Relaxed structures from a DFT study of a single Mo adatom on Cu(100) with a quarter monolayer of C

They can include metastable forms and reference structures, such as a clean host or a free molecule. Learned potentials proposed many of the starting structures, and made any amorphous part.

A clean slab (C4Cu80), relaxed in r2SCAN+rVV10 with the first 32 atoms held:
84
Lattice="10.0709 0 0 0 10.0709 0 0 0 23.9" pbc="T T F"
Cu 0 0 2
Cu 2.518 0 2
Cu 5.035 0 2
Cu 7.553 0 2
Cu 0 2.518 2
Cu 2.518 2.518 2
Cu 5.035 2.518 2
Cu 7.553 2.518 2
Cu 0 5.035 2
Cu 2.518 5.035 2
Cu 5.035 5.035 2
Cu 7.553 5.035 2
Cu 0 7.553 2
Cu 2.518 7.553 2
Cu 5.035 7.553 2
Cu 7.553 7.553 2
Cu 1.259 1.259 3.78
Cu 3.777 1.259 3.78
Cu 6.294 1.259 3.78
Cu 8.812 1.259 3.78
Cu 1.259 3.777 3.78
Cu 3.777 3.777 3.78
Cu 6.294 3.777 3.78
Cu 8.812 3.777 3.78
Cu 1.259 6.294 3.78
Cu 3.777 6.294 3.78
Cu 6.294 6.294 3.78
Cu 8.812 6.294 3.78
Cu 1.259 8.812 3.78
Cu 3.777 8.812 3.78
Cu 6.294 8.812 3.78
Cu 8.812 8.812 3.78
Cu 2.522 2.522 5.576
Cu 5.031 2.522 5.576
Cu 7.558 2.522 5.576
Cu 10.067 2.522 5.576
Cu 2.522 5.031 5.576
Cu 5.031 5.031 5.576
Cu 7.558 5.031 5.576
Cu 10.067 5.031 5.576
Cu 2.522 7.558 5.576
Cu 5.031 7.558 5.576
Cu 7.558 7.558 5.576
Cu 10.067 7.558 5.576
Cu 2.522 10.067 5.576
Cu 5.031 10.067 5.576
Cu 7.558 10.067 5.576
Cu 10.067 10.067 5.576
Cu 1.259 1.259 7.37
Cu 3.777 1.259 7.36
Cu 6.294 1.259 7.37
Cu 8.812 1.259 7.36
Cu 1.259 3.777 7.36
Cu 3.777 3.777 7.399
Cu 6.294 3.777 7.36
Cu 8.812 3.777 7.399
Cu 1.259 6.294 7.37
Cu 3.777 6.294 7.36
Cu 6.294 6.294 7.37
Cu 8.812 6.294 7.36
Cu 1.259 8.812 7.36
Cu 3.777 8.812 7.399
Cu 6.294 8.812 7.36
Cu 8.812 8.812 7.399
Cu 2.568 2.568 9.206
Cu 4.985 2.568 9.206
Cu 7.604 2.568 9.206
Cu 10.02 2.568 9.206
Cu 2.568 4.985 9.206
Cu 4.985 4.985 9.206
Cu 7.604 4.985 9.206
Cu 10.02 4.985 9.206
Cu 2.568 7.604 9.206
Cu 4.985 7.604 9.206
Cu 7.604 7.604 9.206
Cu 10.02 7.604 9.206
Cu 2.568 10.02 9.206
Cu 4.985 10.02 9.206
Cu 7.604 10.02 9.206
Cu 10.02 10.02 9.206
C 1.259 1.259 9.49
C 6.294 1.259 9.49
C 1.259 6.294 9.49
C 6.294 6.294 9.49

A clean slab (C4Cu80), relaxed in PBEsol with the first 32 atoms held:
84
Lattice="10.08 0 0 0 10.08 0 0 0 23.9215" pbc="T T F"
Cu 0 0 2.002
Cu 2.52 0 2.002
Cu 5.04 0 2.002
Cu 7.56 0 2.002
Cu 0 2.52 2.002
Cu 2.52 2.52 2.002
Cu 5.04 2.52 2.002
Cu 7.56 2.52 2.002
Cu 0 5.04 2.002
Cu 2.52 5.04 2.002
Cu 5.04 5.04 2.002
Cu 7.56 5.04 2.002
Cu 0 7.56 2.002
Cu 2.52 7.56 2.002
Cu 5.04 7.56 2.002
Cu 7.56 7.56 2.002
Cu 1.26 1.26 3.784
Cu 3.78 1.26 3.784
Cu 6.3 1.26 3.784
Cu 8.82 1.26 3.784
Cu 1.26 3.78 3.784
Cu 3.78 3.78 3.784
Cu 6.3 3.78 3.784
Cu 8.82 3.78 3.784
Cu 1.26 6.3 3.784
Cu 3.78 6.3 3.784
Cu 6.3 6.3 3.784
Cu 8.82 6.3 3.784
Cu 1.26 8.82 3.784
Cu 3.78 8.82 3.784
Cu 6.3 8.82 3.784
Cu 8.82 8.82 3.784
Cu 2.524 2.524 5.576
Cu 5.036 2.524 5.576
Cu 7.564 2.524 5.576
Cu 10.076 2.524 5.576
Cu 2.524 5.036 5.576
Cu 5.036 5.036 5.576
Cu 7.564 5.036 5.576
Cu 10.076 5.036 5.576
Cu 2.524 7.564 5.576
Cu 5.036 7.564 5.576
Cu 7.564 7.564 5.576
Cu 10.076 7.564 5.576
Cu 2.524 10.076 5.576
Cu 5.036 10.076 5.576
Cu 7.564 10.076 5.576
Cu 10.076 10.076 5.576
Cu 1.26 1.26 7.37
Cu 3.78 1.26 7.358
Cu 6.3 1.26 7.37
Cu 8.82 1.26 7.358
Cu 1.26 3.78 7.358
Cu 3.78 3.78 7.396
Cu 6.3 3.78 7.358
Cu 8.82 3.78 7.396
Cu 1.26 6.3 7.37
Cu 3.78 6.3 7.358
Cu 6.3 6.3 7.37
Cu 8.82 6.3 7.358
Cu 1.26 8.82 7.358
Cu 3.78 8.82 7.396
Cu 6.3 8.82 7.358
Cu 8.82 8.82 7.396
Cu 2.569 2.569 9.197
Cu 4.991 2.569 9.197
Cu 7.609 2.569 9.197
Cu 10.031 2.569 9.197
Cu 2.569 4.991 9.197
Cu 4.991 4.991 9.197
Cu 7.609 4.991 9.197
Cu 10.031 4.991 9.197
Cu 2.569 7.609 9.197
Cu 4.991 7.609 9.197
Cu 7.609 7.609 9.197
Cu 10.031 7.609 9.197
Cu 2.569 10.031 9.197
Cu 4.991 10.031 9.197
Cu 7.609 10.031 9.197
Cu 10.031 10.031 9.197
C 1.26 1.26 9.463
C 6.3 1.26 9.463
C 1.26 6.3 9.463
C 6.3 6.3 9.463

A clean slab (C4Cu80), relaxed in RPBE with the first 32 atoms held:
84
Lattice="10.3891 0 0 0 10.3891 0 0 0 24.6552" pbc="T T F"
Cu 0 0 2.063
Cu 2.597 0 2.063
Cu 5.194 0 2.063
Cu 7.792 0 2.063
Cu 0 2.597 2.063
Cu 2.597 2.597 2.063
Cu 5.194 2.597 2.063
Cu 7.792 2.597 2.063
Cu 0 5.194 2.063
Cu 2.597 5.194 2.063
Cu 5.194 5.194 2.063
Cu 7.792 5.194 2.063
Cu 0 7.792 2.063
Cu 2.597 7.792 2.063
Cu 5.194 7.792 2.063
Cu 7.792 7.792 2.063
Cu 1.299 1.299 3.9
Cu 3.896 1.299 3.9
Cu 6.493 1.299 3.9
Cu 9.091 1.299 3.9
Cu 1.299 3.896 3.9
Cu 3.896 3.896 3.9
Cu 6.493 3.896 3.9
Cu 9.091 3.896 3.9
Cu 1.299 6.493 3.9
Cu 3.896 6.493 3.9
Cu 6.493 6.493 3.9
Cu 9.091 6.493 3.9
Cu 1.299 9.091 3.9
Cu 3.896 9.091 3.9
Cu 6.493 9.091 3.9
Cu 9.091 9.091 3.9
Cu 2.603 2.603 5.749
Cu 5.189 2.603 5.749
Cu 7.798 2.603 5.749
Cu 10.384 2.603 5.749
Cu 2.603 5.189 5.749
Cu 5.189 5.189 5.749
Cu 7.798 5.189 5.749
Cu 10.384 5.189 5.749
Cu 2.603 7.798 5.749
Cu 5.189 7.798 5.749
Cu 7.798 7.798 5.749
Cu 10.384 7.798 5.749
Cu 2.603 10.384 5.749
Cu 5.189 10.384 5.749
Cu 7.798 10.384 5.749
Cu 10.384 10.384 5.749
Cu 1.299 1.299 7.596
Cu 3.896 1.299 7.579
Cu 6.493 1.299 7.596
Cu 9.091 1.299 7.579
Cu 1.299 3.896 7.579
Cu 3.896 3.896 7.644
Cu 6.493 3.896 7.579
Cu 9.091 3.896 7.644
Cu 1.299 6.493 7.596
Cu 3.896 6.493 7.579
Cu 6.493 6.493 7.596
Cu 9.091 6.493 7.579
Cu 1.299 9.091 7.579
Cu 3.896 9.091 7.644
Cu 6.493 9.091 7.579
Cu 9.091 9.091 7.644
Cu 2.641 2.641 9.489
Cu 5.151 2.641 9.489
Cu 7.836 2.641 9.489
Cu 10.345 2.641 9.489
Cu 2.641 5.151 9.489
Cu 5.151 5.151 9.489
Cu 7.836 5.151 9.489
Cu 10.345 5.151 9.489
Cu 2.641 7.836 9.489
Cu 5.151 7.836 9.489
Cu 7.836 7.836 9.489
Cu 10.345 7.836 9.489
Cu 2.641 10.345 9.489
Cu 5.151 10.345 9.489
Cu 7.836 10.345 9.489
Cu 10.345 10.345 9.489
C 1.299 1.299 9.714
C 6.493 1.299 9.714
C 1.299 6.493 9.714
C 6.493 6.493 9.714
